Relaxed point defects in Mg5ZnO6 (C2/m)

Each is one defect in a periodic cell, named by the atoms that it adds and removes. Nearby atoms may have rearranged, and its site needn't be the most stable one. Unless it was free, the lattice is the bulk crystal's, which may come from another functional.

One Mg vacancy (Mg39O48Zn8, charge -2), relaxed in r2SCAN:
95
Lattice="3.4586 0 -9.7303 -10.3287 0 -0.0095 -3.4351 8.9404 -4.8699" pbc="T T T"
O -9.465 7.41 -13.412
O -4.295 7.429 -13.396
O -6.817 8.934 -13.42
Zn -0.827 4.474 -12.159
Mg -8.595 5.98 -12.191
Mg -3.43 5.951 -12.173
Mg -6.008 7.435 -12.176
Mg -0.843 7.456 -12.173
Zn -8.58 8.933 -12.167
Zn -6.05 4.401 -12.062
O -5.013 2.961 -11.036
O -7.814 4.574 -11.025
O 0.034 2.96 -10.933
O -2.578 4.478 -10.935
O -5.134 5.984 -10.942
O 0.017 5.994 -10.939
O -2.556 7.43 -10.949
O -7.717 7.454 -10.947
O -10.353 8.926 -10.928
Mg -1.706 0.012 -9.738
Mg -6.87 0.076 -9.74
Mg -4.357 1.521 -9.742
Mg 0.945 1.52 -9.732
Mg -1.708 2.992 -9.737
Mg -9.384 4.426 -9.736
Mg -4.358 4.427 -9.746
Mg -6.869 5.867 -9.741
Mg -1.706 5.942 -9.738
Mg -9.453 7.455 -9.742
Mg -4.288 7.455 -9.741
O -3.388 8.928 -8.556
O 1.759 0.003 -8.533
O -0.879 1.508 -8.524
O -3.447 2.962 -8.538
O -0.836 4.478 -8.538
O -5.927 4.572 -8.455
O -8.605 5.983 -8.542
O -3.427 5.995 -8.536
O -11.187 7.428 -8.536
O -6.021 7.457 -8.532
O -5.961 1.398 -8.449
O -8.725 2.96 -8.449
Mg -7.712 1.533 -7.371
Mg -5.199 2.977 -7.372
Zn -7.692 4.401 -7.425
Zn 0.009 0.014 -7.308
Mg -2.59 1.493 -7.309
Mg -0.012 2.982 -7.283
Zn -2.586 4.478 -7.312
Mg -10.311 5.951 -7.312
Mg -5.144 5.981 -7.293
Mg -7.733 7.436 -7.307
Mg -2.571 7.458 -7.301
O -1.742 0.001 -6.068
O -4.269 1.522 -6.061
O 0.872 1.505 -6.062
O -6.864 2.959 -6.084
O -1.7 2.961 -6.073
O -9.501 4.476 -6.062
O -4.31 4.471 -6.061
O -6.865 5.998 -6.069
O -1.696 5.985 -6.077
O -9.448 7.431 -6.09
O -4.275 7.411 -6.07
O -6.922 8.935 -6.063
Mg -8.6 0.013 -4.877
Mg -3.435 0.001 -4.871
Mg -6.018 1.476 -4.895
Mg -0.853 1.476 -4.851
Mg -8.601 3.001 -4.878
Mg -3.434 2.997 -4.872
Mg -11.178 4.478 -4.858
Mg -6.023 4.476 -4.896
Mg -8.6 5.931 -4.879
Mg -3.435 5.955 -4.872
Mg -11.182 7.473 -4.88
Mg -6.018 7.472 -4.873
O -5.129 0.001 -3.676
O -7.744 1.506 -3.685
O -2.6 1.522 -3.682
O -10.339 2.959 -3.671
O -5.168 2.96 -3.673
O -7.702 4.477 -3.692
O -2.561 4.472 -3.682
O -10.334 5.999 -3.686
O -5.175 5.982 -3.668
Mg -6.858 2.982 -2.464
Zn -6.887 0.014 -2.446
Zn -1.721 0.001 -2.441
Mg -9.486 1.536 -2.382
Mg -4.28 1.492 -2.435
Mg -1.671 2.979 -2.369
O -0.906 1.402 -1.29
O -8.63 0.003 -1.211
O -5.993 1.506 -1.223

One Mg vacancy (Mg39O48Zn8), loosely relaxed in r2SCAN:
95
Lattice="3.4586 0 -9.7303 -10.3287 0 -0.0095 -3.4351 8.9404 -4.8699" pbc="T T T"
O -9.454 7.425 -13.391
O -4.315 7.439 -13.394
O -1.698 8.904 -13.383
Zn -0.834 4.486 -12.154
Mg -3.432 5.938 -12.171
Mg -8.59 5.978 -12.179
Mg -6 7.404 -12.166
Mg -0.87 7.443 -12.15
Zn -8.533 8.829 -12.106
Zn -6.037 4.396 -12.044
O -4.949 2.977 -11.075
O -7.817 4.57 -11.024
O 0.097 2.927 -10.928
O -2.545 4.471 -10.943
O -5.122 5.971 -10.944
O 0.014 5.994 -10.943
O -7.704 7.422 -10.93
O -2.563 7.44 -10.921
O -5.193 8.934 -10.92
O -7.321 1.607 -10.383
Mg -4.318 1.521 -9.839
Mg -4.351 4.42 -9.755
Mg -1.704 0.008 -9.734
Mg -1.705 2.99 -9.734
Mg -9.388 4.419 -9.722
Mg -6.87 5.839 -9.739
Mg -1.705 5.936 -9.734
Mg -9.446 7.427 -9.736
Mg -4.291 7.428 -9.741
Mg -6.87 8.909 -9.74
Mg 0.909 1.52 -9.632
O -6.414 1.605 -9.091
O -11.175 7.439 -8.557
O -6.037 7.42 -8.552
O -8.546 8.934 -8.558
O -3.487 0.027 -8.538
O -0.909 1.493 -8.513
O -3.507 2.927 -8.541
O -0.865 4.471 -8.524
O -5.925 4.568 -8.454
O -8.616 5.968 -8.534
O -3.424 5.994 -8.525
O -8.792 2.973 -8.401
Mg -7.818 1.537 -7.367
Zn -7.707 4.392 -7.43
Zn -5.21 8.83 -7.382
Zn -0.012 -0.001 -7.281
Mg -2.603 1.491 -7.311
Mg -5.15 3.111 -7.314
Zn -2.578 4.485 -7.314
Mg -10.306 5.937 -7.306
Mg -5.15 5.977 -7.301
Mg -7.74 7.402 -7.314
Mg -2.54 7.444 -7.319
Zn -10.291 8.939 -7.326
Mg -0.052 2.989 -7.246
O -6.87 0.023 -6.153
O -4.319 1.506 -6.134
O -6.84 2.929 -6.143
O -4.303 4.484 -6.051
O -6.86 5.997 -6.069
O -1.702 5.988 -6.069
O -9.423 7.439 -6.083
O -4.287 7.427 -6.09
O -12.039 8.904 -6.095
O 0.854 1.492 -6.023
O -1.732 2.948 -6.048
O -9.514 4.467 -6.033
Mg -8.598 0.011 -4.874
Mg -6.011 1.477 -4.908
Mg -8.599 3.002 -4.873
Mg -3.436 2.995 -4.869
Mg -11.175 4.485 -4.854
Mg -6.023 4.485 -4.893
Mg -8.598 5.921 -4.874
Mg -3.435 5.916 -4.87
Mg -11.152 7.455 -4.894
Mg -6.044 7.456 -4.854
Mg -3.435 8.734 -4.87
Mg -0.856 1.478 -4.831
O -7.721 1.491 -3.715
O -5.14 2.948 -3.689
O -7.684 4.468 -3.713
O -2.567 4.484 -3.687
O -10.338 5.997 -3.68
O -5.166 5.988 -3.67
O 0.003 0.026 -3.585
O -2.55 1.508 -3.607
O -10.357 2.929 -3.603
Mg -6.818 2.989 -2.489
Mg -9.376 1.538 -2.379
Mg -4.264 1.492 -2.428
Mg -1.72 3.112 -2.425
O -3.381 0.025 -1.203
O -5.957 1.492 -1.225

One interstitial O atom (Mg40O49Zn8, charge -2), loosely relaxed in r2SCAN:
97
Lattice="3.4586 0 -9.7303 -10.3287 0 -0.0095 -3.4351 8.9404 -4.8699" pbc="T T T"
O -4.284 7.381 -13.462
O -9.465 7.452 -13.404
Mg -8.594 5.988 -12.185
Mg -3.426 5.975 -12.172
Mg -5.999 7.436 -12.22
Mg -0.837 7.44 -12.17
O -5.152 8.935 -11.342
O -5.135 5.96 -10.958
O -7.721 7.42 -10.963
O -5.128 2.947 -10.946
O 0.004 3.022 -10.867
O -7.769 4.459 -10.945
O -2.606 4.481 -10.924
O 0.032 5.983 -10.949
O -2.522 7.411 -10.949
Mg -6.9 5.872 -9.757
Mg -6.859 -0.001 -9.735
Mg -4.278 1.473 -9.746
Mg 0.86 1.494 -9.734
Mg -6.873 2.961 -9.739
Mg -1.712 3.008 -9.737
Mg -4.3 4.47 -9.734
Mg 0.846 4.463 -9.719
Mg -1.698 5.957 -9.732
Mg -9.421 7.439 -9.733
Mg -4.279 7.473 -9.72
Mg -6.855 8.933 -9.725
O -5.156 8.938 -9.01
O -3.43 0 -8.598
O -0.849 1.558 -8.59
O -5.976 4.341 -8.556
O 1.755 -0.001 -8.527
O -6.03 1.488 -8.533
O -8.608 2.947 -8.534
O -3.447 2.951 -8.541
O -0.851 4.466 -8.519
O -8.69 5.894 -8.543
O -3.437 5.968 -8.527
O -11.088 7.371 -8.548
O -6.267 7.002 -8.413
Zn -5.127 0 -7.313
Zn 0.023 0.001 -7.32
Mg -7.73 1.5 -7.308
Mg -2.561 1.501 -7.346
Mg -5.158 2.953 -7.313
Mg 0.008 2.965 -7.299
Zn -7.717 4.48 -7.331
Zn -2.573 4.473 -7.307
Mg -10.316 5.941 -7.311
Mg -5.178 5.922 -7.297
Mg -7.758 7.403 -7.301
Mg -2.521 7.457 -7.303
O -6.876 -0.001 -6.084
O -4.283 1.519 -6.091
O 0.914 1.529 -6.078
O -6.86 2.956 -6.088
O -1.698 2.977 -6.084
O -9.499 4.46 -6.065
O -4.333 4.481 -6.076
O -1.695 5.993 -6.078
O -9.442 7.418 -6.089
O -4.279 7.426 -6.051
O -6.89 5.917 -6.011
Mg -8.508 0.001 -4.89
Mg -5.985 1.5 -4.864
Mg -8.59 2.985 -4.872
Mg -3.462 3.065 -4.884
Mg -6.046 4.477 -4.86
Mg -0.865 4.469 -4.865
Mg -8.605 5.933 -4.88
Mg -3.438 5.978 -4.871
Mg -6.033 7.444 -4.876
Mg -11.173 7.468 -4.888
Mg -0.838 1.464 -4.839
O -5.128 0 -3.676
O -7.651 1.572 -3.678
O -10.328 2.974 -3.664
O -5.252 3.046 -3.673
O -7.742 4.475 -3.661
O -2.541 4.6 -3.685
O -10.341 5.988 -3.683
O -5.172 5.991 -3.664
O 0.512 0.004 -3.553
O -2.826 1.938 -3.536
Zn -6.897 0.004 -2.466
Zn -9.464 4.464 -2.45
Zn -4.281 4.453 -2.456
Mg -9.411 1.487 -2.44
Mg -4.321 1.538 -2.43
Mg -6.879 3.001 -2.441
Mg -1.742 3.021 -2.424
Zn -1.726 0.005 -2.336
O -3.472 -0.001 -1.186
O -6.005 1.525 -1.217
O -0.843 1.515 -1.179
O -8.588 0.001 -1.145
Mg -5.158 0 -0.005

One interstitial O atom (Mg40O49Zn8), loosely relaxed in r2SCAN:
97
Lattice="3.4586 0 -9.7303 -10.3287 0 -0.0095 -3.4351 8.9404 -4.8699" pbc="T T T"
Mg -10.287 8.939 -14.603
O -9.436 7.423 -13.397
O -4.275 7.42 -13.396
O -1.648 8.939 -13.4
Zn -5.979 4.474 -12.162
Mg -8.566 5.957 -12.174
Mg -3.411 5.957 -12.166
Mg -5.977 7.442 -12.182
Mg -0.841 7.449 -12.183
Zn -8.59 8.936 -12.156
O 0.031 5.952 -10.957
O -10.383 8.939 -11.017
O -5.115 2.958 -10.928
O 0.068 2.977 -10.914
O -7.733 4.482 -10.926
O -2.576 4.456 -10.936
O -5.118 5.977 -10.946
O -7.7 7.439 -10.926
O -2.545 7.416 -10.948
Mg -9.514 7.369 -9.819
Mg -4.271 1.487 -9.711
Mg 0.916 1.474 -9.712
Mg -6.846 2.994 -9.731
Mg -1.693 2.995 -9.719
Mg -9.429 4.458 -9.735
Mg -4.274 4.463 -9.738
Mg -1.717 5.924 -9.731
Mg -6.842 5.958 -9.723
Mg -4.242 7.443 -9.731
O -9.27 8.939 -8.725
O -11.265 7.365 -8.55
O -3.38 0 -8.534
O -6.001 1.513 -8.526
O -0.841 1.519 -8.526
O -8.588 2.96 -8.533
O -3.426 2.953 -8.522
O -5.967 4.46 -8.534
O -0.797 4.459 -8.535
O -3.426 5.94 -8.527
O -8.591 5.995 -8.533
O -5.91 7.377 -8.528
Zn 0.038 0 -7.303
Mg -7.735 1.49 -7.321
Mg -2.543 1.498 -7.311
Mg -5.13 2.981 -7.306
Mg 0.025 2.983 -7.297
Zn -7.723 4.46 -7.312
Zn -2.545 4.468 -7.293
Mg -5.107 5.942 -7.299
Mg -10.313 5.981 -7.315
Mg -2.575 7.427 -7.308
Zn -5.134 8.939 -7.305
Mg -7.641 7.354 -7.225
O -1.689 0 -6.086
O -4.267 1.499 -6.056
O 0.89 1.525 -6.078
O -6.861 2.986 -6.096
O -1.683 2.965 -6.077
O -9.469 4.485 -6.077
O -4.299 4.457 -6.057
O -6.827 5.96 -6.054
O -1.681 5.983 -6.057
O -9.414 7.432 -6.076
O -4.245 7.415 -6.062
O -6.812 8.939 -5.987
Mg -8.585 0 -4.865
Mg -3.294 0 -4.934
Mg -0.807 1.498 -4.862
Mg -6.081 1.568 -4.949
Mg -8.61 3.016 -4.872
Mg -3.407 2.981 -4.854
Mg -11.167 4.478 -4.878
Mg -5.994 4.481 -4.865
Mg -8.587 5.946 -4.859
Mg -3.413 5.943 -4.861
Mg -11.165 7.453 -4.851
Mg -5.977 7.464 -4.852
O 0.051 0 -3.665
O -7.831 1.577 -3.68
O -2.474 1.562 -3.658
O -5.156 2.941 -3.664
O -10.319 3.001 -3.667
O -7.69 4.481 -3.674
O -2.532 4.478 -3.664
O -10.321 5.987 -3.662
O -5.154 5.977 -3.662
O -4.466 0 -3.421
Mg -9.47 1.514 -2.447
Mg -4.206 1.584 -2.354
Mg -6.877 2.96 -2.445
Mg -1.67 2.998 -2.429
Zn -4.291 4.474 -2.441
Zn -7 0.002 -2.316
O -8.629 0 -1.182
O -5.978 1.51 -1.205
O -0.811 1.523 -1.191
Mg -5.121 -0.001 -0.005

One interstitial O atom (Mg40O49Zn8, charge +2), loosely relaxed in r2SCAN:
97
Lattice="3.4586 0 -9.7303 -10.3287 0 -0.0095 -3.4351 8.9404 -4.8699" pbc="T T T"
O -9.462 7.449 -13.386
O -4.293 7.431 -13.398
Mg -3.453 5.939 -12.167
Mg -8.593 5.966 -12.177
Mg -0.922 7.331 -12.249
Mg -5.988 7.432 -12.17
Zn -3.42 8.924 -12.153
O -5.137 2.971 -10.967
O 0.027 2.948 -10.94
O -7.759 4.478 -10.95
O -2.597 4.46 -10.936
O 0.007 5.894 -10.949
O -5.164 5.962 -10.948
O -7.743 7.448 -10.947
O -2.635 7.382 -10.934
O -10.621 8.376 -10.738
Mg -4.279 1.5 -9.771
Mg -6.864 3.016 -9.771
Mg -6.869 0.009 -9.737
Mg 0.866 1.471 -9.743
Mg -1.708 2.992 -9.732
Mg 0.866 4.433 -9.73
Mg -4.291 4.468 -9.737
Mg -6.861 5.938 -9.746
Mg -1.728 5.93 -9.72
Mg -4.321 7.445 -9.732
Mg -9.396 7.359 -9.631
Mg -1.828 8.924 -9.65
O -5.992 1.554 -8.611
O -8.623 2.982 -8.562
O -3.398 -0.001 -8.543
O 1.763 0.001 -8.509
O -0.851 1.497 -8.523
O -3.428 2.963 -8.539
O -5.996 4.474 -8.539
O -0.829 4.46 -8.528
O -8.591 5.945 -8.512
O -3.454 5.969 -8.521
O -11.213 7.384 -8.472
O -6.038 7.43 -8.538
O -3.444 8.938 -8.51
Zn -5.008 0.009 -7.412
Mg -7.8 1.609 -7.411
Mg -2.537 1.516 -7.299
Mg -5.132 2.994 -7.321
Mg 0.002 2.988 -7.298
Zn -7.733 4.509 -7.302
Zn -2.574 4.471 -7.304
Mg -10.336 5.938 -7.282
Mg -5.154 5.965 -7.304
Mg -2.589 7.425 -7.277
Mg -7.725 7.454 -7.287
Zn -10.332 8.929 -7.305
O -6.526 0.585 -6.338
O -1.736 0 -6.074
O 0.904 1.493 -6.072
O -4.204 1.56 -6.07
O -6.872 3.039 -6.101
O -1.679 2.976 -6.073
O -9.478 4.467 -6.075
O -4.314 4.477 -6.074
O -6.865 5.991 -6.08
O -1.709 5.968 -6.054
O -9.446 7.429 -6.079
O -4.29 7.436 -6.065
O -12.059 8.939 -6.088
O -6.902 8.939 -6.071
Mg -3.436 0.009 -4.875
Mg -0.867 1.482 -4.866
Mg -8.601 2.992 -4.875
Mg -3.4 3.023 -4.875
Mg -11.177 4.471 -4.867
Mg -6.012 4.509 -4.876
Mg -8.599 5.948 -4.874
Mg -3.431 5.941 -4.879
Mg -11.179 7.446 -4.898
Mg -6.027 7.467 -4.88
Mg -8.594 8.935 -4.875
Mg -5.934 1.583 -4.768
O -5.148 0.001 -3.676
O -7.737 1.496 -3.694
O -2.594 1.509 -3.658
O -10.332 2.958 -3.672
O -7.721 4.463 -3.678
O -2.551 4.477 -3.665
O -10.333 5.984 -3.669
O -5.185 5.957 -3.686
O -5.149 2.998 -3.64
Zn -9.472 4.471 -2.454
Zn -1.726 0 -2.428
Mg -9.476 1.499 -2.432
Mg -4.287 1.484 -2.416
Mg -6.891 2.988 -2.429
Mg -1.717 2.98 -2.436
Zn -4.295 4.434 -2.428
O -6.012 1.503 -1.216
O -0.855 1.511 -1.203

One interstitial O atom (Mg40O49Zn8, charge +1, atomic moments summing to 0.9 μB), loosely relaxed in r2SCAN:
97
Lattice="3.4586 0 -9.7303 -10.3287 0 -0.0095 -3.4351 8.9404 -4.8699" pbc="T T T"
O -9.463 7.449 -13.382
O -4.295 7.427 -13.402
Mg -0.926 7.331 -12.251
Mg -3.454 5.941 -12.165
Mg -8.593 5.964 -12.175
Mg -5.984 7.432 -12.169
Zn -3.424 8.924 -12.153
O -5.132 2.969 -10.967
O 0.027 2.945 -10.936
O -7.762 4.478 -10.944
O -2.596 4.461 -10.935
O 0.012 5.904 -10.942
O -5.159 5.969 -10.943
O -7.743 7.448 -10.948
O -2.626 7.38 -10.931
O -5.179 8.939 -10.936
O -10.618 8.378 -10.741
Mg -4.28 1.501 -9.773
Mg -6.862 3.014 -9.773
Mg -6.87 0.011 -9.738
Mg 0.866 1.472 -9.745
Mg -1.708 2.989 -9.732
Mg 0.867 4.436 -9.733
Mg -4.289 4.47 -9.737
Mg -6.86 5.938 -9.745
Mg -1.729 5.933 -9.719
Mg -4.319 7.444 -9.732
Mg -9.397 7.354 -9.631
Mg -1.832 8.92 -9.648
O -5.993 1.555 -8.606
O -8.625 2.982 -8.562
O -3.392 -0.001 -8.548
O 1.769 0.001 -8.517
O -0.853 1.504 -8.527
O -3.431 2.96 -8.542
O -5.992 4.474 -8.542
O -0.825 4.46 -8.529
O -8.593 5.949 -8.511
O -3.46 5.974 -8.521
O -11.216 7.381 -8.475
O -6.042 7.428 -8.537
O -3.442 8.938 -8.511
Zn -5.001 0.011 -7.415
Mg -7.803 1.609 -7.421
Mg -2.535 1.517 -7.299
Mg -5.131 2.994 -7.322
Mg -0.001 2.984 -7.297
Zn -7.733 4.507 -7.303
Zn -2.573 4.47 -7.306
Mg -10.338 5.939 -7.281
Mg -5.154 5.967 -7.305
Mg -2.587 7.427 -7.277
Mg -7.725 7.453 -7.288
Zn -10.334 8.929 -7.304
O -6.529 0.589 -6.337
O 0.911 1.494 -6.072
O -4.208 1.559 -6.078
O -6.869 3.031 -6.098
O -1.676 2.968 -6.069
O -9.48 4.466 -6.072
O -4.317 4.477 -6.071
O -6.863 5.99 -6.079
O -1.707 5.97 -6.051
O -9.443 7.427 -6.081
O -4.285 7.43 -6.062
O -12.07 8.939 -6.076
O -6.905 8.938 -6.068
Mg -3.435 0.011 -4.873
Mg -0.868 1.482 -4.864
Mg -8.603 2.989 -4.874
Mg -3.401 3.018 -4.875
Mg -11.176 4.469 -4.867
Mg -6.012 4.505 -4.874
Mg -8.601 5.95 -4.873
Mg -3.431 5.94 -4.878
Mg -11.178 7.447 -4.899
Mg -6.027 7.466 -4.881
Mg -8.594 8.937 -4.876
Mg -5.931 1.586 -4.767
O -5.144 0.001 -3.683
O -7.738 1.496 -3.697
O -2.597 1.515 -3.66
O -10.337 2.954 -3.672
O -7.716 4.464 -3.684
O -2.549 4.475 -3.666
O -10.337 5.988 -3.671
O -5.189 5.961 -3.688
O -5.152 2.994 -3.642
Zn -9.471 4.47 -2.455
Zn -1.727 0.001 -2.428
Mg -9.475 1.498 -2.431
Mg -4.287 1.487 -2.417
Mg -6.891 2.989 -2.43
Mg -1.719 2.976 -2.434
Zn -4.294 4.436 -2.424
O -6.01 1.508 -1.218
O -0.853 1.514 -1.203

O in place of one Mg atom (Mg39O49Zn8, charge +2), loosely relaxed in r2SCAN:
96
Lattice="3.4586 0 -9.7303 -10.3287 0 -0.0095 -3.4351 8.9404 -4.8699" pbc="T T T"
O -4.304 7.45 -13.399
O -9.463 7.462 -13.401
Mg -8.607 5.994 -12.222
Mg -3.437 5.952 -12.172
Mg -6.004 7.433 -12.178
Mg -0.867 7.445 -12.168
Zn -8.563 8.905 -12.16
Zn -3.448 8.938 -12.162
Zn -6.017 4.405 -12.092
O -5.034 2.955 -11.027
O -7.816 4.554 -11.009
O 0.013 6.005 -10.953
O -7.744 7.464 -10.973
O 0.067 2.954 -10.917
O -2.568 4.479 -10.94
O -5.156 5.978 -10.938
O -2.564 7.449 -10.945
O -10.327 8.929 -10.942
Mg 0.801 1.395 -9.788
Mg -4.297 1.518 -9.784
Mg -4.336 4.431 -9.755
Mg 0.848 4.545 -9.819
Mg -4.289 7.448 -9.755
Mg -1.707 2.997 -9.743
Mg -6.864 5.877 -9.743
Mg -1.724 5.952 -9.74
Mg -9.466 7.464 -9.734
Mg -1.715 8.934 -9.723
O -7.272 2.792 -9.475
O -8.377 2.899 -8.712
O -8.568 8.931 -8.556
O -3.435 0.014 -8.538
O 1.763 0.041 -8.547
O -0.833 1.534 -8.523
O -3.453 2.963 -8.533
O -0.77 4.44 -8.54
O -5.965 4.551 -8.455
O -8.586 5.94 -8.544
O -3.438 5.983 -8.531
O -11.188 7.424 -8.542
O -6.013 7.463 -8.515
O -6.001 1.404 -8.45
Zn -5.174 8.904 -7.354
Mg -2.601 1.49 -7.311
Mg -5.166 3.02 -7.326
Zn -2.6 4.488 -7.311
Mg -10.323 5.953 -7.313
Mg -5.122 5.992 -7.28
Mg -7.758 7.458 -7.307
Mg -2.556 7.457 -7.308
Mg -7.723 1.413 -7.231
Mg -0.133 2.989 -7.21
Zn -7.669 4.577 -7.236
O -1.752 0.009 -6.067
O -4.318 1.5 -6.097
O 0.876 1.54 -6.112
O -6.894 2.972 -6.136
O -1.745 2.96 -6.052
O -9.478 4.446 -6.118
O -4.328 4.481 -6.059
O -6.865 6.011 -6.062
O -1.71 5.978 -6.078
O -9.455 7.427 -6.09
O -4.294 7.455 -6.086
O -6.908 8.92 -6.092
Mg -3.442 0.001 -4.878
Mg -6.023 1.48 -4.869
Mg -0.866 1.48 -4.852
Mg -8.607 3.003 -4.871
Mg -3.446 3.01 -4.869
Mg -6.016 4.484 -4.864
Mg -3.44 5.947 -4.875
Mg -8.618 5.953 -4.852
Mg -11.179 7.466 -4.901
Mg -6.032 7.46 -4.856
Mg -8.627 8.935 -4.885
Mg -3.437 8.924 -4.886
Mg -11.19 4.49 -4.85
O 0.011 0.008 -3.662
O -7.746 1.497 -3.705
O -10.348 2.961 -3.668
O -5.16 2.956 -3.682
O -7.712 4.481 -3.699
O -2.574 4.482 -3.672
O -10.344 5.991 -3.681
O -5.169 6 -3.672
O -2.592 1.497 -3.646
Mg -6.86 2.987 -2.465
Zn -6.885 0.009 -2.449
Mg -9.436 1.529 -2.428
Mg -4.312 1.491 -2.446
Mg -1.712 3.01 -2.429
Zn -4.312 4.481 -2.446
O -0.934 1.388 -1.283
O -8.64 0.015 -1.209
O -5.988 1.502 -1.217

O in place of one Mg atom (Mg39O49Zn8, atomic moments summing to 1.8 μB), loosely relaxed in r2SCAN:
96
Lattice="3.4586 0 -9.7303 -10.3287 0 -0.0095 -3.4351 8.9404 -4.8699" pbc="T T T"
O -9.456 7.429 -13.417
O -4.288 7.444 -13.396
Mg -8.593 5.994 -12.219
Mg -3.429 5.951 -12.171
Mg -5.995 7.43 -12.176
Mg -0.843 7.444 -12.174
Zn -8.538 8.898 -12.156
Zn -6.035 4.408 -12.079
O -5.034 2.958 -11.023
O -7.825 4.583 -11.045
O 0.015 6.005 -10.951
O -7.713 7.45 -10.954
O -2.553 7.44 -10.95
O 0.056 2.956 -10.931
O -2.568 4.478 -10.94
O -5.133 5.977 -10.94
O -10.334 8.924 -10.93
Mg -6.862 0.023 -9.751
Mg 0.844 1.406 -9.809
Mg -4.319 1.518 -9.762
Mg -9.455 4.534 -9.828
Mg -1.704 2.997 -9.747
Mg -4.344 4.43 -9.747
Mg -6.864 5.872 -9.745
Mg -1.711 5.949 -9.743
Mg -4.281 7.45 -9.75
Mg -9.448 7.464 -9.743
Mg -12.028 8.939 -9.74
Mg -6.867 8.939 -9.747
O -7.384 2.842 -9.388
O -8.567 2.924 -8.612
O -8.562 8.936 -8.551
O -3.387 0.005 -8.548
O 1.771 0.03 -8.545
O -0.829 1.532 -8.532
O -3.438 2.962 -8.535
O -0.773 4.446 -8.545
O -8.594 5.953 -8.542
O -3.413 5.988 -8.535
O -11.178 7.422 -8.542
O -6.017 7.449 -8.538
O -5.955 1.38 -8.433
O -5.93 4.583 -8.437
Zn -5.164 8.898 -7.363
Zn 0.006 0.001 -7.299
Mg -7.683 1.426 -7.264
Mg -2.587 1.491 -7.309
Mg -5.175 3 -7.348
Zn -2.591 4.481 -7.309
Zn -7.641 4.571 -7.259
Mg -10.311 5.957 -7.318
Mg -5.113 5.995 -7.289
Mg -7.735 7.457 -7.314
Mg -2.553 7.459 -7.308
Mg -0.079 2.983 -7.239
O -1.736 0.006 -6.072
O -4.282 1.514 -6.077
O 0.892 1.533 -6.108
O -6.875 2.965 -6.12
O -1.711 2.961 -6.066
O -9.466 4.455 -6.113
O -4.312 4.477 -6.057
O -6.854 6.015 -6.054
O -1.691 5.977 -6.085
O -9.443 7.425 -6.095
O -4.27 7.43 -6.079
O -6.922 8.922 -6.084
Mg -6.006 1.478 -4.881
Mg -0.856 1.476 -4.855
Mg -8.592 3.002 -4.875
Mg -3.434 2.998 -4.875
Mg -11.176 4.484 -4.861
Mg -6.003 4.48 -4.87
Mg -8.601 5.952 -4.856
Mg -3.43 5.953 -4.876
Mg -11.173 7.473 -4.895
Mg -6.013 7.463 -4.87
Mg -8.609 8.939 -4.886
O 0.045 0.001 -3.686
O -7.741 1.506 -3.701
O -2.593 1.512 -3.674
O -10.335 2.96 -3.683
O -5.167 2.959 -3.679
O -7.7 4.479 -3.701
O -2.563 4.477 -3.687
O -10.328 5.996 -3.698
O -5.169 5.994 -3.669
Zn -6.881 0.014 -2.451
Mg -4.294 1.495 -2.455
Mg -6.863 2.983 -2.461
Zn -4.299 4.475 -2.452
Mg -9.456 1.533 -2.412
Mg -1.692 2.995 -2.414
O -0.925 1.378 -1.314
O -8.63 0.011 -1.213
O -5.984 1.505 -1.221

O in place of one Mg atom (Mg39O49Zn8, charge -2), loosely relaxed in r2SCAN:
96
Lattice="3.4586 0 -9.7303 -10.3287 0 -0.0095 -3.4351 8.9404 -4.8699" pbc="T T T"
Mg -5.127 8.937 -14.597
O -9.472 7.427 -13.425
O -4.283 7.417 -13.39
O -6.809 8.92 -13.405
Mg -3.391 5.966 -12.155
Mg -8.636 6.065 -12.245
Mg -5.988 7.435 -12.158
Mg -0.852 7.474 -12.16
Zn -0.801 4.478 -12.139
O -4.882 2.883 -11.03
O 0.011 2.939 -10.91
O -2.557 4.477 -10.933
O -8.216 4.726 -10.944
O -5.096 6.005 -10.939
O -0.029 6.023 -10.927
O -7.708 7.448 -10.949
O -2.552 7.44 -10.94
O -10.342 8.929 -10.921
O -5.171 8.939 -10.924
O -6.961 3.924 -10.792
Mg -4.383 4.391 -9.76
Mg -6.865 0.071 -9.737
Mg -4.331 1.49 -9.725
Mg 0.943 1.509 -9.724
Mg -1.73 2.968 -9.727
Mg -6.853 5.823 -9.732
Mg -1.734 5.953 -9.722
Mg -9.446 7.442 -9.734
Mg -4.28 7.45 -9.728
Mg -6.863 8.931 -9.73
Mg 0.781 4.418 -9.599
O -3.378 8.923 -8.551
O 1.762 0.001 -8.523
O -0.881 1.496 -8.506
O -3.437 2.944 -8.518
O -0.877 4.475 -8.497
O -8.62 5.977 -8.502
O -3.423 5.996 -8.518
O -11.179 7.424 -8.52
O -6.02 7.444 -8.53
O -8.555 8.928 -8.54
O -5.958 1.398 -8.443
O -8.75 2.96 -8.429
O -5.895 4.581 -8.398
Mg -7.712 1.533 -7.37
Mg -5.187 2.974 -7.362
Zn -7.676 4.392 -7.429
Zn -5.142 0.005 -7.28
Zn 0.012 0.01 -7.295
Mg -2.583 1.485 -7.288
Zn -2.605 4.474 -7.298
Mg -10.317 5.959 -7.276
Mg -5.129 5.984 -7.275
Mg -7.726 7.425 -7.301
Mg -2.564 7.464 -7.292
Zn -5.148 8.911 -7.311
Mg -0.024 2.959 -7.246
O 0.878 1.491 -6.054
O -6.852 2.952 -6.077
O -1.702 2.95 -6.055
O -6.855 5.994 -6.054
O -1.687 5.983 -6.053
O -9.444 7.421 -6.071
O -4.261 7.395 -6.058
O -12.056 8.928 -6.071
O -6.916 8.913 -6.054
O -4.262 1.514 -6.05
O -9.492 4.471 -6.044
O -4.293 4.462 -6.039
Mg -8.591 0.007 -4.863
Mg -6.002 1.467 -4.887
Mg -8.585 2.968 -4.9
Mg -3.423 2.987 -4.852
Mg -11.178 4.459 -4.853
Mg -5.998 4.473 -4.894
Mg -8.577 5.945 -4.902
Mg -3.434 5.949 -4.868
Mg -11.17 7.476 -4.879
Mg -6.003 7.47 -4.871
Mg -0.848 1.465 -4.831
O -7.721 1.499 -3.697
O -2.592 1.519 -3.664
O -10.322 2.946 -3.694
O -5.148 2.954 -3.665
O -7.668 4.474 -3.708
O -2.551 4.477 -3.676
O -10.328 5.974 -3.652
O -5.165 5.986 -3.659
Mg -6.795 2.944 -2.458
Zn -9.289 4.446 -2.532
Zn -6.883 0.015 -2.438
Mg -4.261 1.473 -2.419
Mg -9.473 1.563 -2.345
Mg -1.641 2.968 -2.333
O -0.921 1.349 -1.287
O -5.954 1.468 -1.213
